Relaxed surfaces of NaRe2O6 (P4/mmm)

Miller indices refer to the conventional cell with roughly a = 3.8 Å, c = 7.6 Å. A slab's termination, or an adsorbate's site, needn't be the most stable one. Unless it was free, the lattice is the bulk crystal's, which may come from another functional.

A (102) slab (4 Na, 24 O and 8 Re atoms), relaxed in r2SCAN with the first 14 atoms held:
36
Lattice="3.7889 0 0 0 10.7309 0 0 0 25.5578" pbc="T T F"
O 0 2.704 11.441
Re 1.894 2.663 11.4
Na 0 5.38 11.434
O 0 8.055 11.427
Re 1.894 8.096 11.468
O 1.894 1.366 12.782
O 1.894 4.042 12.775
O 1.894 6.718 12.768
O 1.894 9.407 12.775
O 0 0.028 14.124
Na 0 2.704 14.117
O 0 5.38 14.11
Re 1.894 10.718 14.083
Re 1.894 5.421 14.151
Na 0 8.233 7.156
O 1.894 9.828 7.25
O 1.894 6.382 7.268
O 0 0.011 8.776
O 0 5.38 8.766
Re 1.894 5.483 8.787
Re 1.894 10.65 8.835
O 1.894 1.378 9.981
O 1.894 4.032 10.008
O 1.894 6.689 10.137
O 1.894 9.359 10.058
O 1.894 1.394 15.415
O 1.894 4.051 15.543
O 1.894 9.455 15.492
O 1.894 6.706 15.57
Re 1.894 8.164 16.715
Re 1.894 2.6 16.764
O 0 2.704 16.785
O 0 8.072 16.775
O 1.894 1.703 18.284
O 1.894 8.987 18.301
Na 0 10.579 18.394

A (310) slab (9 Na, 54 O and 18 Re atoms), relaxed in r2SCAN:
81
Lattice="7.5979 0 0 0 11.9816 0 0 0 25.6034" pbc="T T F"
O 5.717 2.937 6.783
O 5.807 9.633 7.619
O 1.949 11.884 7.727
Na 7.582 8.167 7.788
O 5.679 0.213 7.973
Re 5.667 2.016 8.217
O 0.055 1.811 8.305
O 3.767 1.876 8.37
Re 1.917 1.608 8.494
O 1.491 6.645 8.645
O 6.058 6.736 8.721
Re 5.691 10.592 9.05
Na 7.558 4.838 9.158
O 3.808 10.72 9.194
O 0.033 10.783 9.237
Re 1.953 10.889 9.37
O 1.86 9.022 9.691
O 5.808 2.986 9.753
O 1.828 2.806 9.879
O 5.713 9.018 10.11
O 3.78 7.112 10.17
Re 1.907 7.147 10.289
Re 5.648 7.148 10.385
Na 7.582 1.236 10.734
O 0.012 7.244 10.744
O 5.711 11.55 10.815
O 1.896 5.357 10.9
O 5.697 5.331 10.955
O 1.925 11.378 11.098
O 3.798 3.556 11.56
Na 0.003 9.526 11.557
Re 1.962 3.617 11.664
Re 5.642 3.614 11.702
O 0.009 3.641 11.776
O 2.081 7.776 12.147
O 5.713 1.807 12.192
O 5.508 7.592 12.233
O 1.892 1.851 12.4
Re 5.641 11.942 12.66
O 0 0 12.802
O 3.799 0 12.802
Na 0 5.991 12.802
Re 1.957 0.04 12.943
O 5.706 10.131 13.203
O 2.09 4.39 13.371
O 1.885 10.174 13.412
O 5.517 4.205 13.457
O 7.589 8.34 13.827
Re 1.956 8.368 13.902
Re 5.636 8.365 13.939
Na 7.594 2.456 14.047
O 3.8 8.426 14.044
O 5.673 0.603 14.505
O 1.901 6.651 14.649
O 5.702 6.624 14.704
O 1.886 0.431 14.789
O 7.586 4.737 14.859
Na 0.016 10.746 14.869
Re 1.95 4.834 15.218
Re 5.691 4.835 15.314
O 3.818 4.869 15.434
O 1.885 2.964 15.493
O 5.77 9.175 15.725
O 1.79 8.996 15.85
O 5.738 2.959 15.912
Re 5.645 1.092 16.234
O 7.565 1.199 16.366
O 3.79 1.261 16.409
Na 0.04 7.144 16.445
Re 1.907 1.389 16.554
O 1.54 5.245 16.882
O 6.107 5.337 16.958
Re 5.681 10.374 17.109
O 3.831 10.106 17.233
O 7.543 10.171 17.298
Re 1.931 9.965 17.387
O 1.918 11.768 17.63
Na 0.016 3.814 17.816
O 5.649 0.097 17.876
O 1.791 2.348 17.984
O 1.881 9.044 18.82

A (001) slab (2 Na, 12 O and 4 Re atoms), relaxed in r2SCAN with the first 9 atoms held:
18
Lattice="3.7889 0 0 0 3.7889 0 0 0 28.1262" pbc="T T F"
O 1.894 0 11.229
O 0 1.894 11.229
Re 1.894 1.894 11.171
Na 0 0 13.118
O 1.894 1.894 13.118
O 1.894 0 15.008
O 0 1.894 15.008
Re 1.894 1.894 15.066
O 1.894 1.894 16.917
O 1.894 0 7.296
O 0 1.894 7.296
Re 1.894 1.894 7.499
O 1.894 1.894 9.303
O 1.894 0 18.799
O 0 1.894 18.799
Re 1.894 1.894 18.805
Na 0 0 20.585
O 1.894 1.894 20.643

A (106) slab (9 Na, 54 O and 18 Re atoms), relaxed in r2SCAN with the first 35 atoms held:
81
Lattice="3.7889 0 0 0 23.9695 0 0 0 25.0834" pbc="T T F"
O 0 3.606 10.431
Na 0 9.595 10.422
O 0 15.585 10.413
Re 1.894 15.603 10.467
O 1.894 1.809 11.032
O 1.894 7.799 11.022
O 1.894 13.788 11.013
O 1.894 19.783 11.022
O 0 0.013 11.632
Na 0 6.002 11.623
O 0 11.991 11.614
Re 1.894 23.964 11.577
Re 1.894 12.009 11.668
O 1.894 4.205 12.223
O 1.894 10.194 12.214
O 1.894 16.19 12.223
O 1.894 22.185 12.233
Na 0 2.408 12.824
O 0 8.398 12.815
O 0 20.389 12.833
Re 1.894 20.37 12.779
Re 1.894 8.416 12.869
O 1.894 0.612 13.424
O 1.894 6.601 13.415
O 1.894 12.596 13.424
O 1.894 18.592 13.434
O 0 4.804 14.016
O 0 16.795 14.034
Re 1.894 16.777 13.98
Na 0 22.784 14.025
Re 1.894 4.822 14.07
O 1.894 3.007 14.616
O 1.894 9.003 14.625
O 1.894 14.998 14.635
O 1.894 20.988 14.625
O 1.894 23.352 6.671
O 1.894 12.201 7.052
O 1.894 6.516 7.501
O 1.894 18.239 7.648
Na 0 16.835 8.005
O 0 10.745 8.069
Re 1.894 10.803 8.101
Na 0 13.635 8.21
Re 1.894 22.588 8.176
O 1.894 20.791 8.333
O 0 22.545 8.259
O 1.894 8.975 8.47
O 1.894 3.058 8.671
O 1.894 15.169 8.653
Re 1.894 7.104 9.079
Re 1.894 19.064 9.211
O 0 7.214 9.274
O 0 19.111 9.253
O 1.894 23.525 9.72
O 1.894 11.341 9.824
O 1.894 5.416 9.916
O 1.894 17.415 10.045
Re 1.894 3.549 10.289
Na 0 19.143 14.886
O 0 1.174 15.169
O 0 13.181 15.216
Re 1.894 13.21 15.218
Re 1.894 1.262 15.364
O 1.894 5.58 15.843
O 1.894 17.469 15.938
O 1.894 23.322 15.897
O 1.894 11.384 16.12
Re 1.894 9.482 16.35
O 0 9.531 16.428
Na 0 15.478 16.367
O 0 21.505 16.431
Re 1.894 21.507 16.394
O 1.894 1.774 16.979
O 1.894 13.821 16.986
O 0 6.817 17.244
Re 1.894 6.837 17.152
O 0 18.717 17.31
Re 1.894 18.779 17.266
Na 0 12.282 17.392
O 1.894 8.56 17.998
O 1.894 20.486 18.013

A (107) slab (10 Na, 60 O and 20 Re atoms), relaxed in r2SCAN with the first 36 atoms held:
90
Lattice="3.7889 0 0 0 27.5891 0 0 0 25.0031" pbc="T T F"
O 0 15.361 10.54
O 1.894 1.572 10.559
Re 1.894 15.377 10.596
O 1.894 7.556 10.811
Re 1.894 27.324 11.026
O 1.894 13.54 11.062
O 0 27.34 11.081
Na 0 5.735 11.332
O 1.894 19.529 11.332
O 0 11.719 11.584
Re 1.894 11.735 11.639
O 1.894 25.519 11.603
O 1.894 3.914 11.854
O 1.894 9.898 12.106
O 0 23.698 12.124
Re 1.894 23.682 12.069
Na 0 2.092 12.376
O 1.894 15.887 12.376
O 0 8.076 12.627
O 1.894 21.876 12.646
Re 1.894 8.092 12.683
O 1.894 0.271 12.898
O 1.894 6.255 13.149
Re 1.894 20.039 13.112
O 0 20.055 13.168
O 1.894 12.245 13.419
Na 0 26.039 13.419
O 0 4.434 13.671
Re 1.894 4.45 13.726
O 1.894 18.234 13.69
O 1.894 24.218 13.941
O 1.894 2.613 14.192
O 0 16.413 14.211
Re 1.894 16.397 14.156
O 1.894 8.602 14.463
Na 0 22.397 14.463
O 1.894 23.712 7.027
O 1.894 12.189 7.11
O 0 25.419 7.806
O 0 10.594 7.943
O 1.894 18.277 7.852
Re 1.894 25.398 7.883
Re 1.894 10.679 7.991
Na 0 13.582 8.247
O 1.894 2.872 8.258
O 1.894 8.774 8.268
Na 0 16.77 8.271
O 0 22.634 8.506
Re 1.894 22.63 8.582
O 1.894 15.016 8.752
O 1.894 20.795 8.83
O 0 7.026 8.926
Re 1.894 7.042 9.033
O 1.894 26.628 9.216
O 1.894 5.226 9.429
O 0 19.005 9.529
Re 1.894 18.972 9.475
O 1.894 11.036 9.785
Re 1.894 3.332 9.893
O 0 3.413 10.081
O 1.894 17.225 10.183
O 1.894 23.032 10.325
Na 0 9.464 10.423
O 1.894 14.563 14.641
O 0 0.81 14.654
Re 1.894 0.86 14.836
O 1.894 20.348 15.142
O 1.894 26.561 15.146
O 0 12.752 15.223
Re 1.894 12.8 15.223
O 1.894 5.125 15.537
Na 0 18.492 15.535
O 0 24.762 15.688
Re 1.894 24.864 15.877
O 1.894 16.86 15.968
O 1.894 10.924 16.078
Re 1.894 9.024 16.211
O 0 9.065 16.284
O 1.894 22.943 16.34
O 1.894 1.241 16.487
Na 0 15.226 16.471
O 0 21.195 16.706
Re 1.894 21.17 16.786
Re 1.894 6.325 16.897
O 0 6.305 16.989
O 1.894 13.339 16.997
Na 0 11.83 17.377
O 1.894 25.305 17.504
O 1.894 8.018 17.802
O 1.894 20.323 18.26

A (105) slab (8 Na, 48 O and 16 Re atoms), relaxed in r2SCAN with the first 27 atoms held:
72
Lattice="3.7889 0 0 0 20.4113 0 0 0 25.7596" pbc="T T F"
Re 1.894 0.345 10.901
O 1.894 10.565 10.936
O 0 0.367 10.954
O 1.894 4.587 11.298
O 0 8.807 11.641
Re 1.894 8.828 11.695
O 1.894 19.02 11.659
Na 0 2.828 12.003
O 1.894 13.034 12.003
O 1.894 7.048 12.346
Re 1.894 17.24 12.311
O 0 17.261 12.365
O 1.894 1.07 12.708
O 0 5.29 13.052
Re 1.894 5.311 13.105
O 1.894 15.503 13.07
O 1.894 9.517 13.413
Na 0 19.723 13.413
Re 1.894 13.723 13.721
O 1.894 3.532 13.757
O 0 13.745 13.775
O 1.894 17.965 14.118
O 0 1.773 14.462
Re 1.894 1.795 14.516
O 1.894 11.986 14.48
O 1.894 6.001 14.824
Na 0 16.206 14.824
O 1.894 8.02 6.616
O 1.894 16.793 7.224
O 1.894 3.281 7.787
O 0 18.571 7.866
Na 0 13.057 7.992
Re 1.894 18.555 7.956
Re 1.894 7.349 8.177
O 0 7.322 8.257
O 1.894 11.604 8.526
O 0 15.893 8.826
O 1.894 5.661 8.874
Re 1.894 15.935 8.908
Na 0 9.996 9.2
O 1.894 19.892 9.185
O 1.894 14.062 9.251
Re 1.894 3.764 9.412
O 0 3.852 9.602
O 1.894 8.407 9.682
O 1.894 2.086 10.192
O 0 12.337 10.25
Re 1.894 12.305 10.25
O 1.894 16.441 10.626
Na 0 6.13 10.678
O 1.894 0 15.122
O 0 10.275 15.176
Re 1.894 10.275 15.163
O 1.894 14.483 15.531
O 1.894 8.479 15.664
O 0 18.649 15.838
Re 1.894 18.763 16.029
O 1.894 2.328 16.311
O 0 6.794 16.522
Re 1.894 6.872 16.562
O 1.894 16.929 16.732
O 1.894 10.814 16.942
Re 1.894 15.129 17.215
O 0 15.185 17.247
Na 0 12.352 17.391
O 1.894 19.431 17.582
Re 1.894 3.53 17.66
Na 0 9.134 17.671
O 0 3.421 17.792
O 1.894 5.288 17.793
O 1.894 7.79 18.085
O 1.894 13.808 18.365

A (212) slab (7 Na, 42 O and 14 Re atoms), relaxed in r2SCAN with the first 23 atoms held:
63
Lattice="8.4722 0 0 1.6944 8.3194 0 0 0 25.6565" pbc="T T F"
Re 0.847 0.637 11.298
O 5.083 0.69 11.275
Na 3.389 2.761 11.279
O 1.694 4.832 11.283
Re 5.931 4.885 11.259
O 7.625 1.035 12.048
O 5.931 3.106 12.052
O 4.236 5.177 12.057
O 2.542 7.266 12.052
Re 5.931 1.328 12.846
O 1.694 1.38 12.822
Na 8.472 3.451 12.826
O 6.778 5.522 12.83
Re 2.542 5.575 12.807
O 4.236 1.725 13.596
O 2.542 3.796 13.6
O 9.319 5.867 13.604
O 7.625 7.956 13.6
Re 2.542 2.018 14.393
O 6.778 2.071 14.37
Na 5.083 4.141 14.374
O 3.389 6.212 14.378
Re 7.625 6.265 14.354
O 4.362 3.687 6.636
O 9.837 8.074 6.879
Na 1.452 1.215 7.69
O 4.975 8.002 8.189
O 8.548 3.173 8.29
Re 4.221 3.407 8.309
Re 9.277 7.437 8.378
O 9.47 5.694 8.668
O 4.751 1.744 8.833
O 7.596 7.785 8.898
O 2.555 3.534 8.997
O 0.02 0.031 9.649
O 5.11 4.263 9.619
Re 9.256 4.015 9.68
Re 5.857 8.233 9.678
Na 6.837 2.076 9.897
O 7.626 4.523 10.443
O 2.57 0.47 10.515
O 5.852 6.597 10.482
O 0.773 2.43 10.662
O 7.697 4.473 14.992
O 5.902 6.434 15.135
O 2.617 0.305 15.171
O 0.846 2.381 15.208
Na 1.638 4.827 15.754
O 3.36 2.634 16.038
Re 7.69 2.887 15.972
O 8.453 6.873 16.002
Re 4.311 6.987 15.974
O 5.92 3.362 16.662
O 3.731 5.153 16.807
O 2.573 7.429 16.76
O 7.48 1.206 16.982
Re 4.252 3.491 17.344
Re 9.363 7.783 17.275
O 8.399 3.729 17.362
O 5.193 7.218 17.463
Na 7.021 5.685 17.962
O 8.8 7.147 18.774
O 4.101 3.221 19.018
